Relaxed structures: I-42d SiO2(001) on F-43m GaP(100)

5 cells of SiO2(001) on 8 of GaP(100), with [120] along [001]; the film is strained by −0.5% and −0.5% in the plane and +0.3% along its normal. The learned potential PET-MAD placed the film on the substrate, for up to three pairs of terminations. DFT then relaxed up to 6 Å on each side of the interface, with the rest of the substrate held and the rest of the film rigid, and the same atoms of each slab alone.

The strained slab of I-42d SiO2(001) alone (100 O and 50 Si atoms), relaxed in r2SCAN+rVV10:
150
Lattice="7.6854 7.6854 0 -7.6854 7.6854 0 0 0 32" pbc="T T F"
O 2.4 3.887 6.91
O 5.347 9.836 7.167
O -2.145 4.792 7.926
O 2.646 6.414 7.994
Si 2.774 4.675 8.148
Si -1.808 3.093 8.231
O 0.1 10.871 8.435
Si -2.494 6.119 8.616
Si 2.335 7.735 8.711
O -0.251 3.036 8.753
O 4.293 4.462 8.8
Si 0.173 12.345 8.765
O 1.538 13.158 8.94
O -3.909 6.723 8.968
O -1.33 7.091 8.977
O 0.91 8.283 9.107
O 3.488 8.67 9.167
O -1.037 13.316 9.159
O 1.826 4.574 9.518
O -2.64 3.095 9.7
Si 0.675 3.547 9.948
Si -5.195 6.313 9.921
Si -2.394 12.72 9.879
Si -0.414 7.964 10
Si 4.088 9.677 10.296
O -5.987 7.513 10.608
O -1.35 9.117 10.59
O 4.545 6.215 10.693
O 1.372 2.374 10.844
O -0.308 4.396 10.952
O -4.513 5.386 11.043
O 2.824 10.415 11.014
O -1.765 11.673 10.96
O 0.132 7.035 11.187
O 4.833 8.74 11.379
Si -6.194 8.713 11.698
Si -1.562 10.275 11.718
Si -0.055 5.617 11.944
Si 4.615 7.24 11.924
Si 3.016 11.732 11.927
O 0.153 0.889 12.604
O -0.228 10.167 12.634
O 3.209 7.193 12.72
O -4.925 8.614 12.705
O -2.842 10.122 12.683
O -3.312 3.869 12.774
O 1.264 5.374 12.833
O -1.385 5.756 12.842
O 5.843 6.879 12.893
O 1.731 11.9 12.866
Si -2.343 4.774 13.677
Si 2.269 6.311 13.677
Si 6.88 7.848 13.677
Si -3.88 9.385 13.677
Si 0.732 10.922 13.677
O -1.45 3.788 14.59
O 3.161 5.325 14.59
O -3.237 5.757 14.592
O 1.374 7.294 14.592
O -2.987 8.399 14.59
O 5.985 8.831 14.592
O 1.624 9.936 14.59
O -4.774 10.368 14.592
O -0.163 11.905 14.592
O 0.087 14.547 14.59
Si -1.574 2.468 15.506
Si 3.037 4.005 15.506
Si -3.111 7.079 15.506
Si 1.5 8.616 15.506
Si -0.037 13.227 15.506
O -0.251 2.344 16.42
O 1.718 4.131 16.425
O -1.788 6.955 16.42
O -4.431 7.205 16.425
O 2.823 8.492 16.42
O 0.181 8.742 16.425
O 4.792 10.279 16.425
O -3.325 11.566 16.42
O 1.286 13.103 16.42
O -1.357 13.353 16.425
Si 0.732 3.237 17.335
Si -5.417 6.311 17.335
Si -0.805 7.848 17.335
Si 3.806 9.385 17.335
Si -2.343 12.459 17.335
O 1.624 2.251 18.248
O -4.524 5.325 18.248
O 0.087 6.862 18.248
O 4.698 8.399 18.248
O -1.45 11.473 18.248
O -0.163 4.22 18.25
O 4.448 5.757 18.25
O -6.311 7.294 18.25
O -1.7 8.831 18.25
O 2.911 10.368 18.25
Si -0.037 5.542 19.165
Si 4.574 7.079 19.165
Si -6.186 8.616 19.165
Si -1.574 10.153 19.165
Si 3.037 11.69 19.165
O 0.217 1.037 20.127
O -3.315 3.912 20.071
O 1.296 5.449 20.071
O -1.32 5.648 20.127
O 5.907 6.987 20.071
O 3.291 7.185 20.127
O -4.853 8.524 20.071
O -0.241 10.061 20.071
O -2.858 10.259 20.127
O 1.754 11.797 20.127
Si -2.439 4.896 21.001
Si 2.172 6.433 21.001
Si 6.783 7.97 21.001
Si -3.976 9.507 21.001
Si 0.635 11.044 21.001
O 2.781 2.953 21.668
O -3.367 6.027 21.668
O 1.244 7.564 21.668
O 5.855 9.101 21.668
O -0.293 12.175 21.668
O -1.772 4.005 22.173
O 2.839 5.543 22.173
O -3.309 8.617 22.173
O 1.302 10.154 22.173
O -0.235 14.765 22.173
Si -1.924 2.542 22.822
Si 2.687 4.079 22.822
Si -3.461 7.153 22.822
Si 1.15 8.691 22.822
Si -0.387 13.302 22.822
O 1.245 3.869 23.529
O -4.903 6.943 23.529
O -0.292 8.48 23.529
O 4.319 10.018 23.529
O -1.829 13.092 23.529
O -0.778 2.329 23.936
O 3.833 3.866 23.936
O -2.315 6.94 23.936
O 2.296 8.477 23.936
O 0.759 13.089 23.936
Si 0.725 2.606 24.39
Si -5.423 5.68 24.39
Si -0.812 7.217 24.39
Si 3.799 8.754 24.39
Si -2.349 11.829 24.39
O 1.55 1.725 25.299
O -4.598 4.799 25.299
O 0.013 6.336 25.299
O 4.624 7.873 25.299
O -1.524 10.948 25.299

The interface (56 Ga, 100 O, 56 P and 50 Si atoms), relaxed in r2SCAN+rVV10:
262
Lattice="7.6854 7.6854 0 -7.6854 7.6854 0 0 0 50.4" pbc="T T F"
Ga 1.922 1.923 7.24
Ga -1.921 5.766 7.24
Ga 5.764 5.766 7.24
Ga 1.922 9.608 7.24
P -1.916 3.591 7.371
P 1.925 4.096 7.37
P -5.759 7.434 7.371
P 1.927 7.434 7.371
P -1.918 7.939 7.37
P 5.767 7.939 7.37
P -1.916 11.277 7.371
P 1.925 11.782 7.37
Ga -3.838 3.842 8.817
Ga 0.003 3.841 8.818
Ga -7.681 7.685 8.817
Ga -3.84 7.684 8.818
Ga 0.005 7.685 8.817
Ga 3.846 7.684 8.818
Ga -3.838 11.527 8.817
Ga 0.003 11.527 8.818
P 0.007 1.92 10.203
P -3.836 5.762 10.203
P -0.002 5.763 10.201
P 3.849 5.762 10.203
P -3.845 9.605 10.201
P 0.007 9.605 10.203
P 3.841 9.605 10.201
P -0.002 13.448 10.201
Ga -1.92 1.922 11.55
Ga -5.763 5.765 11.55
Ga 1.923 5.765 11.55
Ga -1.92 9.607 11.55
Ga -1.917 5.763 11.557
Ga -5.759 9.606 11.557
Ga 1.926 9.606 11.557
Ga -1.917 13.449 11.557
P -1.921 3.843 12.91
P 1.921 3.843 12.91
P -5.764 7.685 12.91
P -1.921 7.685 12.91
P 1.921 7.685 12.91
P 5.764 7.685 12.91
P -1.921 11.528 12.91
P 1.921 11.528 12.91
Ga 0 0 14.269
Ga -3.843 3.843 14.269
Ga 0 3.843 14.269
Ga 3.843 3.843 14.269
Ga -3.843 7.685 14.269
Ga 0 7.685 14.269
Ga 3.843 7.685 14.269
Ga 0 11.528 14.269
P 0 1.921 15.628
P -3.843 5.764 15.628
P 0 5.764 15.628
P 3.843 5.764 15.628
P -3.843 9.607 15.628
P 0 9.607 15.628
P 3.843 9.607 15.628
P 0 13.45 15.628
Ga -1.921 1.921 16.986
Ga 1.921 1.921 16.986
Ga -5.764 5.764 16.986
Ga -1.921 5.764 16.986
Ga 1.921 5.764 16.986
Ga 5.764 5.764 16.986
Ga -1.921 9.607 16.986
Ga 1.921 9.607 16.986
P -1.921 3.843 18.345
P 1.921 3.843 18.345
P -5.764 7.685 18.345
P -1.921 7.685 18.345
P 1.921 7.685 18.345
P 5.764 7.685 18.345
P -1.921 11.528 18.345
P 1.921 11.528 18.345
Ga 0.007 3.83 19.674
Ga 3.848 3.854 19.723
Ga -3.851 7.72 19.699
Ga -0.002 7.681 19.706
Ga 3.84 7.669 19.694
Ga 0.007 11.537 19.713
Ga 3.827 11.523 19.705
Ga 0.01 15.331 19.727
P -0.028 1.91 21.027
P 0.04 5.739 20.993
P -3.841 5.8 21.028
P 3.8 9.586 21.032
P 3.847 5.768 21.07
P -3.853 9.617 21.133
P -0.011 9.632 21.092
P 0.031 13.404 21.158
Ga -1.881 5.766 22.312
Ga -1.966 1.978 22.386
Ga 1.845 2.058 22.425
Ga 1.91 5.73 22.429
Ga 1.907 9.39 22.441
Ga -5.664 5.768 22.486
Ga 5.737 5.976 22.457
Ga -1.902 9.47 22.48
P -2.26 3.936 23.693
P -1.524 7.556 23.79
P 6.051 7.816 23.824
P 2.081 11.363 23.82
P 2.041 3.856 23.873
P 1.74 7.546 23.891
P -5.813 7.718 23.905
P -2.101 11.841 24.062
Ga -0.152 3.596 24.313
Ga -3.597 7.989 24.445
Ga 3.89 7.966 24.439
Ga 0.102 12.068 24.714
O -3.272 9.421 25.54
O 3.691 9.256 25.741
Si 2.847 10.592 25.843
O -0.406 2.529 25.869
O 0.845 13.27 25.898
Si -6.48 7.144 26.022
Si -2.903 12.446 26.172
O 3.204 4.985 26.632
O 5.555 6.105 26.671
O 1.444 10.452 26.682
O -0.765 9.104 26.788
Si -2.294 9.667 26.767
O 3.768 11.533 26.83
O -5.128 7.55 26.876
O -0.004 0.025 26.99
O -2.221 11.268 27.051
Si -0.429 3.287 27.225
O -1.443 4.574 27.377
Si 6.642 6.688 27.71
Si 0.481 9.633 27.68
O 1.024 3.638 27.759
Si -2.773 3.81 27.915
Si 2.292 4.656 27.943
O -3.024 9.006 28.038
Si -4.249 7.98 28.159
O -1.687 2.455 28.358
O 1.322 8.481 28.441
O -3.47 6.62 28.565
O -0.242 13.252 28.564
O 1.651 5.941 28.676
O 5.803 7.56 28.802
O -0.122 10.598 28.832
O 3.259 3.792 28.895
O -3.393 4.165 29.347
O -5.138 8.773 29.277
Si 1.413 7.295 29.529
Si 5.938 8.93 29.599
Si -0.195 12.009 29.585
Si -3.309 5.705 29.857
Si -4.755 10.248 29.886
O -0.385 1.323 30.448
O 0.08 7.37 30.465
O 2.69 7.41 30.523
O -1.522 12.099 30.521
O 1.149 12.065 30.499
O -1.925 5.773 30.63
O 4.674 9.117 30.578
O 1.615 3.006 30.717
O -4.526 6.117 30.796
O -3.46 10.194 30.826
Si 0.59 2.062 31.517
Si -0.947 6.674 31.517
Si 3.664 8.211 31.517
Si -2.484 11.285 31.517
Si 2.127 12.822 31.517
O -0.304 3.045 32.432
O 4.307 4.582 32.432
O -0.054 5.688 32.43
O 4.557 7.225 32.43
O -1.842 7.657 32.432
O -6.203 8.762 32.43
O 2.77 9.194 32.432
O -1.592 10.299 32.43
O 3.02 11.836 32.43
O 1.233 13.805 32.432
Si -0.179 4.368 33.346
Si 4.432 5.905 33.346
Si -6.327 7.442 33.346
Si -1.716 8.979 33.346
Si 2.895 10.516 33.346
O 1.144 4.244 34.26
O -1.498 4.494 34.265
O 5.756 5.781 34.26
O 3.113 6.031 34.265
O -5.004 7.318 34.26
O -0.393 8.855 34.26
O -3.035 9.105 34.265
O 4.219 10.392 34.26
O 1.576 10.642 34.265
O 0.039 15.253 34.265
Si -2.484 3.6 35.175
Si 2.127 5.137 35.175
Si -4.021 8.211 35.175
Si 0.59 9.748 35.175
Si -0.947 14.359 35.175
O -1.592 2.614 36.088
O 3.02 4.151 36.088
O -3.379 4.582 36.09
O 1.233 6.119 36.09
O -3.129 7.225 36.088
O 5.844 7.657 36.09
O 1.483 8.762 36.088
O -4.916 9.194 36.09
O -0.304 10.731 36.09
O -0.054 13.373 36.088
Si -3.253 5.905 37.005
Si 1.358 7.442 37.005
Si 5.97 8.979 37.005
Si -4.79 10.516 37.005
Si -0.179 12.053 37.005
O -0.383 1.201 37.911
O -1.92 5.812 37.911
O 2.692 7.349 37.911
O -3.457 10.424 37.911
O 1.154 11.961 37.911
O 1.612 2.937 37.967
O -4.536 6.011 37.967
O 0.075 7.548 37.967
O 4.686 9.085 37.967
O -1.462 12.159 37.967
Si 0.493 2.184 38.841
Si -1.044 6.796 38.841
Si 3.568 8.333 38.841
Si -2.581 11.407 38.841
Si 2.03 12.944 38.841
O -0.434 3.316 39.508
O 4.177 4.853 39.508
O -1.972 7.927 39.508
O 2.64 9.464 39.508
O 1.103 14.075 39.508
O 1.16 1.294 40.013
O -0.377 5.905 40.013
O 4.235 7.443 40.013
O -1.914 10.517 40.013
O 2.698 12.054 40.013
Si -0.528 4.442 40.662
Si 4.083 5.979 40.662
Si -6.677 7.516 40.662
Si -2.066 9.053 40.662
Si 2.546 10.591 40.662
O -1.971 4.232 41.369
O 2.641 5.769 41.369
O 7.252 7.306 41.369
O -3.508 8.843 41.369
O 1.104 10.38 41.369
O 0.618 4.229 41.776
O 5.229 5.766 41.776
O -5.531 7.303 41.776
O -0.919 8.84 41.776
O 3.692 10.377 41.776
Si -2.491 2.969 42.23
Si 2.12 4.506 42.23
Si -4.028 7.58 42.23
Si 0.583 9.117 42.23
Si -0.954 13.729 42.23
O -1.666 2.088 43.139
O 2.946 3.625 43.139
O -3.203 6.699 43.139
O 1.409 8.236 43.139
O -0.129 12.848 43.139
